Relaxed point defects in Ge3Li6CdTe2S4Se4 (Pc)

Each is one defect in a periodic cell, named by the atoms that it adds and removes. Nearby atoms may have rearranged, and its site needn't be the most stable one. Unless it was free, the lattice is the bulk crystal's, which may come from another functional.

One S vacancy (Cd4Ge12Li24S15Se16Te8, charge +2), loosely relaxed in r2SCAN:
79
Lattice="3.9624 7.0419 -9.8211 3.9624 -7.0419 -9.8211 -13.9395 0 0.0647" pbc="T T T"
Te -4.83 1.054 -17.319
Li -4.423 -1.703 -16.551
Se 0.535 -1.124 -16.532
Li 0.795 1.237 -15.53
Se -1.568 2.107 -15.542
Li -5.999 2.849 -15.455
Cd -0.989 -2.485 -14.806
Ge -7.858 -1.903 -14.601
Te 3.64 -2.275 -14.417
Se -3.286 -1.154 -14.386
Li -2.997 1.306 -13.623
S -4.912 -4.497 -13.275
S 1.727 1.156 -13.312
Li 3.75 2.318 -13.286
S -4.997 2.596 -13.338
Ge -4.431 -2.425 -12.784
Ge -4.513 4.672 -12.78
Se 0.257 -2.474 -12.45
Te -6.781 -1.185 -12.441
Se 0.292 4.52 -12.441
Li 2.225 -0.902 -12.285
Ge 0.651 -4.699 -11.81
Ge 0.546 2.269 -11.83
Li -6.429 -5.414 -11.635
Se -1.494 1.132 -11.57
Li -6.441 1.835 -11.601
Se -1.386 -5.856 -11.352
S -8.734 -4.804 -11.366
S -8.752 2.292 -11.376
Se -3.514 -2.052 -10.65
Li -1.119 -1.227 -10.675
Li -1.147 5.695 -10.745
Se -3.523 4.903 -10.647
S 3.652 -1.007 -10.426
Li -8.431 4.512 -10.403
S 3.579 6.035 -10.384
Li -8.466 -2.63 -10.319
Ge -9.871 -5.953 -9.888
Ge -9.875 1.101 -9.907
Cd -3.002 2.442 -9.833
Cd -3.065 -4.467 -9.716
Te 1.9 -4.569 -9.478
Se -5.306 1.133 -9.488
Te 1.799 2.323 -9.504
Se -5.295 -5.886 -9.443
Li -0.339 -6.028 -8.759
Li -4.981 5.738 -8.758
Li 2.151 -1.795 -8.66
Li -5.005 -1.307 -8.712
Li 2.115 5.042 -8.71
S -0.162 5.715 -8.499
S -6.999 -2.61 -8.401
S -0.187 -1.187 -8.447
S -6.974 4.458 -8.44
Ge -6.512 2.387 -7.894
Ge -6.526 -4.675 -7.843
Li 0.33 0.956 -7.507
Te -8.751 1.107 -7.546
Se -1.755 2.447 -7.474
Se -1.769 -4.508 -7.379
Ge -1.444 4.714 -7.049
Ge -1.386 -2.225 -6.942
Li -8.371 -1.549 -6.743
Se -3.447 -1.102 -6.691
S -10.693 -2.14 -6.489
S -10.713 4.558 -6.484
Se -5.529 2.116 -5.754
Li -3.164 1.241 -5.708
S 1.66 1.077 -5.494
Li -10.21 2.328 -5.473
Cd -4.934 -2.477 -4.959
Ge -11.828 -1.029 -4.979
Te -0.169 -2.224 -4.602
Se -7.227 -1.142 -4.532
Li -6.843 1.259 -3.691
Li 0.132 1.83 -3.713
S -2.199 1.199 -3.484
Te -10.745 -1.103 -2.601
Li -1.685 -0.938 -2.564

One S vacancy (Cd4Ge12Li24S15Se16Te8, charge -2), loosely relaxed in r2SCAN:
79
Lattice="3.9624 7.0419 -9.8211 3.9624 -7.0419 -9.8211 -13.9395 0 0.0647" pbc="T T T"
Li 4.525 1.137 -17.376
Te -4.44 0.733 -17.297
Li -4.388 -1.942 -16.373
Se 0.474 -1.181 -16.409
S -6.772 -2.241 -16.248
Li 0.91 1.265 -15.642
Li -6.354 2.083 -15.558
Se -1.44 2.165 -15.507
S 5.517 0.906 -15.163
Ge -7.962 -1.194 -14.721
Cd -0.87 -2.561 -14.508
Te 3.748 -2.485 -14.399
Se -3.246 -1.245 -14.267
Li -3.044 1.32 -13.72
Li 4.119 2.076 -13.523
S 1.807 1.36 -13.379
S -5.098 2.565 -13.425
Ge -4.683 4.644 -12.795
Ge -4.548 -2.455 -12.711
Li 2.244 -0.872 -12.639
Te -6.826 -1.197 -12.352
Se 0.236 4.647 -12.359
Se 0.385 -2.54 -12.207
Ge 0.571 2.372 -11.877
Se -1.474 1.186 -11.665
Li -6.532 1.626 -11.714
Li -6.509 -5.464 -11.624
Ge 0.893 -5.001 -11.581
S -8.814 -4.773 -11.262
S -8.763 2.472 -11.313
Li -1.23 -1.224 -10.748
Se -3.606 4.872 -10.69
Se -3.562 -2.184 -10.585
S 3.645 -0.864 -10.648
Li -1.258 5.905 -10.649
Li -8.53 -2.595 -10.296
Li -8.589 4.713 -10.32
S 3.354 6.302 -10.29
Ge 4.021 1.2 -10.022
Cd -2.795 -4.666 -9.929
Cd -3.004 2.444 -9.883
Li 1.582 -2.001 -9.828
Ge -9.886 -5.76 -9.599
Se -5.174 -5.848 -9.471
Se -5.309 1.103 -9.501
Te 1.763 2.396 -9.513
Li -5.04 -1.366 -8.694
Li -5.023 5.753 -8.723
Li 2.04 5.174 -8.592
S -0.26 -1.09 -8.493
S -7.024 4.4 -8.394
S -0.24 5.962 -8.387
Te 2.618 -4.034 -8.346
S -7.058 -2.661 -8.333
Ge -6.528 2.327 -7.884
Ge -6.415 -4.709 -7.822
Te -8.834 1.065 -7.558
Se -1.721 2.543 -7.572
Se -1.607 -4.553 -7.545
Li 0.328 0.989 -7.47
Ge -1.322 -2.283 -6.968
Ge -1.401 4.794 -6.931
Li -8.758 -1.826 -6.808
Se -3.435 -1.198 -6.696
Li -3.125 1.204 -5.846
Se -5.518 2.097 -5.757
S 1.631 1.11 -5.499
Li -10.447 2.576 -5.493
Ge -11.54 -1.022 -5.355
Cd -4.989 -2.377 -4.88
Te 0.037 -2.304 -4.745
Se -7.435 -1.237 -4.653
Li -7.007 1.211 -3.856
S -2.182 1.197 -3.703
Li 0.129 1.734 -3.698
S -9.004 2.541 -3.508
Te -10.867 -1.121 -2.667
Li -1.587 -0.881 -2.747
Se -5.425 1.112 -1.919

One S vacancy (Cd4Ge12Li24S15Se16Te8, charge +1, atomic moments summing to 0.6 μB), loosely relaxed in r2SCAN:
79
Lattice="3.9624 7.0419 -9.8211 3.9624 -7.0419 -9.8211 -13.9395 0 0.0647" pbc="T T T"
Te -4.827 1.046 -17.334
Li -4.429 -1.723 -16.558
Se 0.546 -1.136 -16.517
Li 0.778 1.212 -15.521
Se -1.581 2.119 -15.544
Li -5.987 2.811 -15.434
Ge -7.833 -1.254 -14.934
Cd -0.978 -2.47 -14.776
Te 3.797 -2.37 -14.436
Se -3.29 -1.164 -14.383
Li -2.998 1.279 -13.617
S -4.922 -4.492 -13.274
S 1.724 1.131 -13.303
Li 3.782 2.242 -13.28
S -4.998 2.575 -13.308
Ge -4.516 -2.393 -12.789
Ge -4.518 4.652 -12.763
Te -6.802 -1.157 -12.505
Se 0.237 -2.474 -12.401
Li 2.318 -1.001 -12.421
Se 0.287 4.502 -12.426
Ge 0.639 -4.703 -11.804
Ge 0.555 2.244 -11.813
Li -6.443 -5.406 -11.649
Li -6.449 1.593 -11.647
Se -1.505 1.137 -11.546
S -8.742 -4.779 -11.371
S -8.732 2.27 -11.355
Se -1.388 -5.887 -11.346
Se -3.541 -2.062 -10.655
Li -1.153 -1.231 -10.653
Li -1.119 5.664 -10.685
Se -3.518 4.913 -10.639
Li -8.423 -2.571 -10.395
S 3.633 -1.007 -10.422
Li -8.412 4.491 -10.386
S 3.599 6.042 -10.433
Ge -9.872 -5.949 -9.907
Ge -9.881 1.094 -9.893
Cd -3.004 2.46 -9.787
Cd -3.081 -4.471 -9.748
Te 1.887 -4.591 -9.473
Se -5.304 1.141 -9.454
Te 1.803 2.339 -9.496
Se -5.313 -5.886 -9.445
Li -0.361 -6.054 -8.759
Li 2.15 -1.825 -8.662
Li -5.006 -1.303 -8.716
Li 2.189 5.068 -8.68
Li -4.956 5.742 -8.73
S -0.13 5.711 -8.45
S -7.013 -2.597 -8.407
S -0.189 -1.21 -8.436
S -6.949 4.466 -8.435
Ge -6.516 2.393 -7.871
Ge -6.539 -4.661 -7.848
Li 0.314 0.952 -7.516
Te -8.785 1.15 -7.513
Se -1.743 2.46 -7.458
Se -1.803 -4.522 -7.393
Ge -1.399 -2.248 -6.939
Ge -1.387 4.724 -6.942
Li -8.39 -1.522 -6.752
Se -3.451 -1.109 -6.67
S -10.695 -2.185 -6.481
S -10.652 4.566 -6.523
Li -3.161 1.258 -5.72
Se -5.532 2.122 -5.728
S 1.635 1.027 -5.501
Li -10.339 2.455 -5.392
Ge -11.832 -1.064 -4.977
Cd -4.947 -2.474 -4.938
Te -0.171 -2.285 -4.599
Se -7.246 -1.152 -4.524
Li -6.865 1.265 -3.689
Li 0.141 1.852 -3.735
S -2.203 1.212 -3.489
Te -10.748 -1.116 -2.591
Li -1.693 -0.94 -2.594

One Se vacancy (Cd4Ge12Li24S16Se15Te8, charge +2), loosely relaxed in r2SCAN:
79
Lattice="3.9624 7.0419 -9.8211 3.9624 -7.0419 -9.8211 -13.9395 0 0.0647" pbc="T T T"
Li 4.209 0.896 -17.386
Te -4.797 1.082 -17.397
Li -4.435 -1.659 -16.59
Se 0.581 -1.137 -16.396
S -6.755 -2.243 -16.284
Se -1.547 2.091 -15.624
Li 0.862 1.27 -15.544
S 5.46 0.965 -15.358
Li -6.525 2.291 -15.446
Ge -7.904 -1.101 -14.814
Cd -0.98 -2.472 -14.671
Te 3.816 -2.377 -14.356
Se -3.279 -1.136 -14.4
Li -2.985 1.333 -13.683
Li 4.09 1.841 -13.541
S -5.074 2.515 -13.518
S -5.005 -4.411 -13.33
S 1.763 1.209 -13.297
Ge -4.525 -2.336 -12.802
Se 0.299 -2.526 -12.357
Te -6.786 -1.066 -12.446
Li 2.313 -0.949 -12.383
Se 0.146 4.532 -12.401
Ge 0.591 -4.786 -11.797
Ge 0.582 2.292 -11.806
Li -6.448 -5.339 -11.672
Li -6.49 1.704 -11.736
Se -1.473 1.108 -11.579
S -8.759 -4.798 -11.408
S -8.775 2.285 -11.375
Se -3.503 -2.049 -10.678
Li -1.074 -1.283 -10.639
Li -1 5.922 -10.638
Li -8.411 -2.562 -10.483
S 3.618 6 -10.46
S 3.626 -0.988 -10.352
Li -8.449 4.447 -10.349
Ge -9.875 -5.982 -9.945
Ge -9.9 1.135 -9.894
Cd -2.985 -4.487 -9.843
Se -5.265 -5.862 -9.522
Te 1.82 -4.746 -9.458
Se -5.337 1.186 -9.517
Cd -2.817 1.81 -9.487
Te 1.798 2.413 -9.484
Li -4.987 -1.303 -8.781
Li 2.207 -1.999 -8.665
Li 2.164 5.172 -8.656
S -6.977 -2.592 -8.506
S -6.892 4.51 -8.477
S -0.095 -1.222 -8.388
S -0.198 5.75 -8.416
Li -5.047 5.97 -8.411
Ge -6.523 -4.653 -7.922
Ge -6.485 2.445 -7.87
Se -1.739 -4.539 -7.501
Li 0.362 0.961 -7.541
Te -8.806 1.281 -7.507
Se -1.692 2.434 -7.268
Ge -1.374 -2.288 -6.955
Li -8.236 -1.354 -6.92
Ge -1.357 4.74 -6.86
Se -3.423 -1.12 -6.727
S -10.509 -2.213 -6.04
Se -5.503 2.142 -5.75
Li -3.174 1.181 -5.621
S 1.602 1.051 -5.5
Li -10.423 2.636 -5.438
Cd -4.912 -2.536 -5.009
Ge 1.922 -0.99 -4.868
Te -0.209 -2.41 -4.585
Se -7.214 -1.149 -4.568
Ge -9.116 -2.407 -4.099
Li -6.994 1.369 -3.849
Li 0.078 1.923 -3.749
S -2.192 1.143 -3.445
Li -1.727 -1.027 -2.592
Te -10.762 -1.134 -2.537
Se -5.474 1.165 -1.761

One Se vacancy (Cd4Ge12Li24S16Se15Te8, charge -2), loosely relaxed in r2SCAN:
79
Lattice="3.9624 7.0419 -9.8211 3.9624 -7.0419 -9.8211 -13.9395 0 0.0647" pbc="T T T"
Li 4.223 1.031 -17.407
Te -4.885 1.146 -17.284
Li -4.52 -1.535 -16.596
Se 0.512 -1.109 -16.499
S -6.799 -2.272 -16.284
Se -1.552 2.086 -15.683
Li 0.827 1.338 -15.606
Li -6.449 2.526 -15.37
S 5.524 1.021 -15.335
Ge -7.914 -1.074 -14.818
Cd -1.012 -2.429 -14.707
Te 3.789 -2.36 -14.416
Se -3.344 -1.173 -14.374
Li -2.929 1.314 -13.733
Li 4.122 1.962 -13.565
S 1.815 1.252 -13.35
S -4.999 2.557 -13.354
S -5.057 -4.463 -13.321
Ge -4.519 4.627 -12.804
Ge -4.522 -2.408 -12.716
Li 2.306 -0.913 -12.462
Se 0.326 -2.476 -12.42
Te -6.814 -1.13 -12.43
Se 0.217 4.561 -12.41
Ge 0.64 -4.78 -11.911
Ge 0.594 2.305 -11.858
Li -6.445 1.601 -11.672
Se -1.43 1.089 -11.603
Se -1.426 -5.782 -11.539
Li -6.226 -5.441 -11.417
S -8.732 2.292 -11.352
S -8.609 -4.845 -11.284
Li -1.186 -1.385 -10.655
Se -3.5 4.856 -10.674
Li -1.185 5.925 -10.701
Se -3.549 -2.311 -10.613
S 3.601 6.028 -10.464
S 3.592 -0.973 -10.42
Li -8.422 4.51 -10.386
Li -8.403 -2.559 -10.339
Ge -9.889 1.127 -9.892
Cd -2.94 2.408 -9.863
Ge -9.847 -5.971 -9.831
Cd -3.73 -5.312 -9.793
Te 1.848 -4.674 -9.551
Se -5.289 1.18 -9.459
Te 1.815 2.414 -9.506
Li -4.984 -1.311 -8.755
Li -4.901 5.783 -8.79
Li 2.127 -1.931 -8.652
Li 2.146 5.196 -8.68
S -7.015 -2.456 -8.395
S -0.181 -1.178 -8.428
S -6.947 4.536 -8.414
S -0.198 5.852 -8.44
Ge -6.426 -4.672 -8.222
Ge -6.506 2.441 -7.872
Se -1.791 -4.518 -7.615
Li 0.322 0.97 -7.524
Te -8.792 1.194 -7.5
Se -1.73 2.508 -7.482
Ge -1.39 -2.325 -6.979
Ge -1.392 4.78 -6.942
Li -8.413 -1.618 -6.725
Se -3.415 -1.122 -6.658
S -10.719 -2.25 -6.424
Li -3.126 1.235 -5.729
Se -5.527 2.149 -5.729
S 1.633 1.014 -5.497
Li -10.42 2.585 -5.467
Cd -4.963 -2.569 -5.007
Ge -11.867 -1.091 -4.961
Te -0.178 -2.344 -4.578
Se -7.236 -1.156 -4.529
Li -6.956 1.306 -3.711
Li 0.259 1.921 -3.67
S -2.048 1.235 -3.575
Li -1.677 -0.935 -2.653
Te -10.724 -1.124 -2.568

One Se vacancy (Cd4Ge12Li24S16Se15Te8, charge +1, atomic moments summing to 0.6 μB), relaxed in r2SCAN:
79
Lattice="3.9624 7.0419 -9.8211 3.9624 -7.0419 -9.8211 -13.9395 0 0.0647" pbc="T T T"
Li 4.214 0.909 -17.38
Te -4.803 1.091 -17.399
Li -4.45 -1.635 -16.578
Se 0.562 -1.135 -16.426
S -6.759 -2.235 -16.272
Li 0.877 1.274 -15.552
Se -1.527 2.089 -15.638
Li -6.503 2.334 -15.428
S 5.468 0.978 -15.349
Ge -7.913 -1.091 -14.806
Cd -0.99 -2.464 -14.683
Te 3.803 -2.373 -14.358
Se -3.287 -1.131 -14.391
Li -2.97 1.34 -13.695
Li 4.07 1.905 -13.558
S -5.033 2.476 -13.514
S -5.003 -4.417 -13.338
S 1.758 1.194 -13.291
Ge -4.536 -2.344 -12.802
Se 0.298 -2.53 -12.371
Te -6.794 -1.069 -12.435
Li 2.315 -0.954 -12.374
Se 0.149 4.52 -12.396
Ge 0.594 -4.789 -11.797
Li -6.476 1.744 -11.755
Ge 0.585 2.286 -11.798
Li -6.492 -5.366 -11.711
Se -1.472 1.102 -11.582
S -8.793 -4.759 -11.396
S -8.782 2.29 -11.372
Se -3.51 -2.063 -10.679
Li -1.09 -1.292 -10.66
Li -0.998 5.918 -10.643
Li -8.431 -2.548 -10.456
Li -8.437 4.497 -10.408
S 3.575 6.014 -10.439
S 3.606 -0.982 -10.336
Ge -9.898 -5.966 -9.942
Ge -9.895 1.139 -9.882
Cd -3 -4.509 -9.848
Se -5.289 -5.86 -9.537
Te 1.803 -4.712 -9.451
Se -5.346 1.199 -9.518
Cd -2.82 1.793 -9.488
Te 1.795 2.401 -9.472
Li -4.987 -1.291 -8.778
Li 2.201 -1.948 -8.572
Li 2.153 5.16 -8.644
S -6.963 -2.589 -8.515
S -6.934 4.507 -8.454
Li -5.06 5.942 -8.479
S -0.128 -1.214 -8.425
S -0.203 5.756 -8.41
Ge -6.524 -4.651 -7.926
Ge -6.509 2.442 -7.863
Se -1.741 -4.539 -7.52
Li 0.373 0.934 -7.505
Te -8.803 1.238 -7.494
Se -1.691 2.43 -7.266
Ge -1.364 -2.286 -6.955
Li -8.254 -1.426 -6.894
Ge -1.37 4.739 -6.862
Se -3.423 -1.124 -6.743
S -10.491 -2.245 -6.119
Se -5.505 2.151 -5.75
Li -3.181 1.164 -5.62
S 1.627 1.064 -5.5
Li -10.437 2.625 -5.445
Cd -4.908 -2.522 -5.015
Ge -11.917 -0.99 -4.751
Te -0.204 -2.392 -4.619
Se -7.155 -1.158 -4.599
Ge -9.099 -2.414 -4.092
Li -7.005 1.312 -3.865
Li 0.107 1.892 -3.763
S -2.188 1.138 -3.444
Li -1.709 -1.051 -2.622
Te -10.64 -1.11 -2.38
Se -5.472 1.16 -1.769

One Se vacancy (Cd4Ge12Li24S16Se15Te8, charge -1, atomic moments summing to 0.5 μB), loosely relaxed in r2SCAN:
79
Lattice="3.9624 7.0419 -9.8211 3.9624 -7.0419 -9.8211 -13.9395 0 0.0647" pbc="T T T"
Li 4.246 0.99 -17.382
Te -4.71 1.169 -17.405
Li -4.52 -1.512 -16.592
Se 0.514 -1.116 -16.482
S -6.773 -2.284 -16.268
Se -1.552 2.086 -15.74
Li 0.812 1.293 -15.536
S 5.584 1.01 -15.357
Li -6.38 2.511 -15.389
Ge -7.91 -1.091 -14.823
Cd -1.005 -2.452 -14.701
Te 3.785 -2.357 -14.414
Se -3.34 -1.178 -14.37
Li -2.927 1.319 -13.745
Li 4.133 1.921 -13.576
S -4.978 2.552 -13.354
S -5.02 -4.48 -13.259
S 1.814 1.22 -13.326
Ge -4.527 4.629 -12.819
Ge -4.553 -2.387 -12.746
Se 0.269 -2.482 -12.385
Te -6.838 -1.139 -12.432
Li 2.289 -0.948 -12.439
Se 0.217 4.552 -12.428
Ge 0.597 2.301 -11.851
Ge 0.592 -4.771 -11.832
Li -6.452 1.608 -11.686
Se -1.45 1.129 -11.602
Se -1.513 -5.811 -11.484
Li -6.356 -5.418 -11.491
S -8.677 -4.818 -11.354
S -8.746 2.262 -11.353
Se -3.521 4.928 -10.68
Li -1.159 5.876 -10.687
Se -3.548 -2.118 -10.633
Li -1.158 -1.279 -10.648
Li -8.421 -2.57 -10.366
S 3.582 -1.003 -10.415
Li -8.455 4.483 -10.398
S 3.593 6.033 -10.441
Ge -9.841 -5.962 -9.858
Ge -9.895 1.095 -9.892
Cd -2.947 2.471 -9.857
Cd -3.378 -4.702 -9.757
Te 1.849 -4.686 -9.493
Se -5.294 1.224 -9.473
Te 1.804 2.384 -9.496
Li -5.001 -1.215 -8.75
Li 2.148 5.167 -8.655
Li -4.905 5.489 -8.683
Li 2.123 -1.932 -8.647
S -6.95 -2.493 -8.472
S -0.189 -1.199 -8.42
S -7.023 4.491 -8.409
S -0.196 5.839 -8.431
Ge -6.233 -4.65 -8.313
Ge -6.551 2.409 -7.865
Se -1.786 -4.535 -7.518
Li 0.305 0.962 -7.525
Te -8.797 1.119 -7.501
Se -1.746 2.505 -7.479
Ge -1.399 -2.294 -6.943
Ge -1.388 4.769 -6.933
Li -8.397 -1.699 -6.774
Se -3.444 -1.13 -6.672
S -10.727 -2.265 -6.435
Li -3.153 1.236 -5.732
Se -5.537 2.145 -5.736
S 1.624 1.01 -5.509
Li -10.398 2.556 -5.443
Cd -4.966 -2.583 -5.008
Ge -11.871 -1.093 -4.979
Te -0.179 -2.358 -4.573
Se -7.249 -1.178 -4.569
Li -6.943 1.283 -3.763
Li 0.174 1.902 -3.714
S -2.156 1.216 -3.534
Te -10.742 -1.131 -2.575
Li -1.693 -0.943 -2.625

One Te vacancy (Cd4Ge12Li24S16Se16Te7, charge +2), loosely relaxed in r2SCAN:
79
Lattice="3.9624 7.0419 -9.8211 3.9624 -7.0419 -9.8211 -13.9395 0 0.0647" pbc="T T T"
Li 4.264 0.941 -17.31
Li -4.496 -1.889 -16.462
Se 0.503 -1.138 -16.486
S -6.815 -2.282 -16.287
Se -1.511 2.129 -15.57
Li 0.893 1.189 -15.533
S 5.596 1.001 -15.339
Li -6.597 2.632 -15.074
Cd -1.036 -2.481 -14.786
Ge -7.904 -1.098 -14.803
Te 3.755 -2.287 -14.401
Se -3.331 -1.16 -14.382
Li -3.017 1.245 -13.562
Li 4.128 1.844 -13.543
S -5.025 -4.463 -13.349
S 1.79 1.209 -13.304
S -4.971 2.574 -13.325
Ge -4.572 -2.394 -12.787
Ge -4.526 4.648 -12.77
Se 0.238 -2.482 -12.435
Te -6.805 -1.107 -12.425
Li 2.29 -0.927 -12.378
Se 0.188 4.516 -12.314
Ge 0.6 2.257 -11.793
Li -6.495 -5.451 -11.729
Ge 0.477 -4.66 -11.668
Li -6.44 1.641 -11.651
S -8.77 -4.727 -11.52
Se -1.459 1.127 -11.543
S -8.732 2.283 -11.362
Ge 3.464 -5.912 -10.958
Li -1.193 -1.252 -10.669
Se -3.573 -2.147 -10.645
Se -3.558 4.929 -10.633
Li -1.195 5.789 -10.603
Li -8.474 -2.544 -10.512
S 3.611 -0.981 -10.393
Li -8.368 4.497 -10.433
S 3.648 6.085 -10.393
Cd -2.902 -4.564 -9.88
Ge -9.865 1.125 -9.887
Cd -2.95 2.488 -9.801
Se -5.304 -5.909 -9.486
Se -5.268 1.181 -9.473
Te 1.839 2.404 -9.482
Te 1.806 -4.619 -9.415
Li -4.979 -1.224 -8.716
Li 2.102 5.222 -8.659
Li -4.972 5.674 -8.685
Li 2.171 -1.812 -8.611
S -0.194 -1.26 -8.46
S -7.035 -2.644 -8.427
S -6.996 4.461 -8.399
S -0.22 5.867 -8.421
Ge -6.027 -4.445 -7.906
Ge -6.501 2.384 -7.872
Li 0.317 0.93 -7.629
Se -1.74 -4.58 -7.502
Te -8.751 1.119 -7.507
Se -1.687 2.513 -7.454
Ge -1.364 -2.318 -6.944
Ge -1.389 4.787 -6.919
Li -8.426 -1.609 -6.689
Se -3.428 -1.178 -6.643
S -10.691 -2.323 -6.45
Li -3.09 1.205 -5.824
Se -5.474 2.095 -5.744
S 1.674 0.955 -5.646
Li -10.396 2.545 -5.523
Ge -11.838 -1.119 -5.021
Cd -4.942 -2.418 -4.836
Te -0.132 -2.417 -4.624
Se -7.255 -1.149 -4.531
Li 0.337 2.091 -4.009
Li -6.99 1.332 -3.878
S -1.949 1.163 -3.036
Te -10.763 -1.137 -2.625
Li -1.636 -1.305 -2.55
Se -5.441 1.102 -1.813

One Te vacancy (Cd4Ge12Li24S16Se16Te7, charge -2), loosely relaxed in r2SCAN:
79
Lattice="3.9624 7.0419 -9.8211 3.9624 -7.0419 -9.8211 -13.9395 0 0.0647" pbc="T T T"
Li 4.282 1.026 -17.456
Li -4.45 -1.634 -16.602
Se 0.561 -1.103 -16.532
S -6.742 -2.211 -16.295
Li 0.794 1.276 -15.517
Se -1.535 2.067 -15.549
S 5.565 1.022 -15.37
Li -6.546 2.623 -15.195
Cd -0.976 -2.388 -14.768
Ge -7.894 -1.07 -14.816
Te 3.818 -2.386 -14.425
Se -3.318 -1.098 -14.411
Li -2.919 1.357 -13.649
Li 4.115 1.944 -13.58
S -4.993 -4.44 -13.39
S 1.82 1.208 -13.307
S -5.008 2.569 -13.341
Ge -4.524 -2.374 -12.823
Ge -4.53 4.655 -12.814
Se 0.258 -2.469 -12.434
Te -6.792 -1.111 -12.434
Li 2.308 -0.971 -12.443
Se 0.288 4.559 -12.404
Ge 0.613 -4.743 -11.81
Ge 0.613 2.304 -11.831
Li -6.446 -5.309 -11.63
Se -1.429 1.128 -11.557
Li -6.415 1.611 -11.631
S -8.733 -4.8 -11.409
S -8.721 2.233 -11.371
Se -3.534 -2.118 -10.685
Li -1.137 -1.274 -10.667
Se -3.495 4.857 -10.686
Li -1.148 5.848 -10.685
Li -8.431 -2.663 -10.373
S 3.593 -1.012 -10.414
Li -8.444 4.483 -10.43
S 3.718 6.035 -10.42
Ge -9.888 1.085 -9.905
Cd -3.069 -4.622 -9.813
Cd -2.976 2.423 -9.82
Ge -9.598 -5.927 -9.58
Se -5.302 -5.909 -9.503
Te 1.835 -4.689 -9.546
Te 1.824 2.385 -9.489
Se -5.289 1.113 -9.421
Li -4.925 5.805 -8.816
Li 2.079 -2.017 -8.692
Li -5.074 -1.479 -8.713
Li 2.222 5.213 -8.742
S -6.942 4.485 -8.465
S -7.067 -2.699 -8.412
S -0.208 -1.196 -8.422
S -0.156 5.836 -8.446
Ge -6.519 2.411 -7.879
Ge -6.949 -4.946 -7.841
Se -1.762 -4.538 -7.463
Li 0.309 0.957 -7.546
Te -8.794 1.156 -7.507
Se -1.729 2.505 -7.471
Ge -1.403 -2.284 -6.933
Ge -1.357 4.777 -6.947
Li -8.404 -1.634 -6.801
Se -3.463 -1.152 -6.676
S -10.722 -2.268 -6.466
Li -3.164 1.227 -5.749
Se -5.521 2.186 -5.744
S 1.611 1.003 -5.536
Li -10.447 2.597 -5.494
Cd -4.95 -2.602 -4.954
Ge -11.859 -1.095 -4.998
Te -0.184 -2.328 -4.578
Se -7.237 -1.18 -4.576
Li -6.955 1.281 -3.823
Li 0.146 1.825 -3.676
S -2.216 1.21 -3.544
Te -10.736 -1.083 -2.624
Li -1.612 -0.884 -2.503
Se -5.445 1.182 -1.774

One Te vacancy (Cd4Ge12Li24S16Se16Te7, charge +1, atomic moments summing to 0.6 μB), loosely relaxed in r2SCAN:
79
Lattice="3.9624 7.0419 -9.8211 3.9624 -7.0419 -9.8211 -13.9395 0 0.0647" pbc="T T T"
Li 4.264 0.939 -17.302
Li -4.461 -1.858 -16.479
Se 0.514 -1.124 -16.5
S -6.787 -2.266 -16.287
Li 0.849 1.239 -15.556
Se -1.522 2.091 -15.587
S 5.609 1.008 -15.333
Li -6.564 2.636 -15.086
Cd -1.04 -2.448 -14.796
Ge -7.881 -1.091 -14.796
Te 3.769 -2.284 -14.408
Se -3.329 -1.134 -14.378
Li -2.929 1.315 -13.635
Li 4.138 1.874 -13.543
S -5.013 -4.459 -13.35
S 1.803 1.229 -13.325
S -4.963 2.562 -13.316
Ge -4.544 -2.393 -12.783
Ge -4.515 4.642 -12.783
Se 0.265 -2.489 -12.449
Te -6.809 -1.125 -12.401
Li 2.3 -0.907 -12.404
Se 0.169 4.523 -12.365
Ge 0.597 2.276 -11.821
Li -6.448 -5.437 -11.674
Ge 0.476 -4.661 -11.646
Li -6.414 1.615 -11.632
S -8.763 -4.714 -11.499
Se -1.438 1.109 -11.545
S -8.709 2.289 -11.358
Ge 3.475 -5.904 -10.941
Se -3.532 -2.13 -10.656
Li -1.152 -1.263 -10.666
Se -3.537 4.89 -10.643
Li -1.188 5.795 -10.626
Li -8.463 -2.547 -10.372
S 3.605 -0.961 -10.41
Li -8.335 4.509 -10.44
S 3.654 6.086 -10.393
Ge -9.862 1.139 -9.889
Cd -3.045 -4.584 -9.814
Cd -2.957 2.447 -9.813
Se -5.316 -5.913 -9.485
Te 1.84 2.429 -9.504
Te 1.811 -4.615 -9.403
Se -5.262 1.129 -9.438
Li -4.986 -1.35 -8.694
Li 2.111 5.218 -8.651
Li -4.966 5.751 -8.745
Li 2.179 -1.807 -8.618
S -7.018 -2.627 -8.422
S -0.177 -1.236 -8.446
S -6.961 4.457 -8.409
S -0.209 5.864 -8.428
Ge -6.608 -4.73 -7.864
Ge -6.494 2.376 -7.872
Li 0.334 0.953 -7.622
Se -1.718 -4.563 -7.508
Te -8.762 1.139 -7.504
Se -1.686 2.512 -7.457
Ge -1.362 -2.308 -6.943
Ge -1.391 4.79 -6.927
Li -8.399 -1.616 -6.749
Se -3.413 -1.165 -6.636
S -10.682 -2.311 -6.455
Li -3.116 1.213 -5.848
Se -5.481 2.116 -5.731
S 1.678 0.965 -5.63
Li -10.39 2.559 -5.512
Ge -11.821 -1.116 -5.013
Cd -4.975 -2.522 -4.93
Te -0.122 -2.392 -4.618
Se -7.248 -1.16 -4.544
Li 0.327 2.086 -3.983
Li -6.982 1.309 -3.855
S -1.939 1.165 -3.02
Te -10.745 -1.113 -2.624
Li -1.654 -1.29 -2.548
Se -5.452 1.135 -1.773
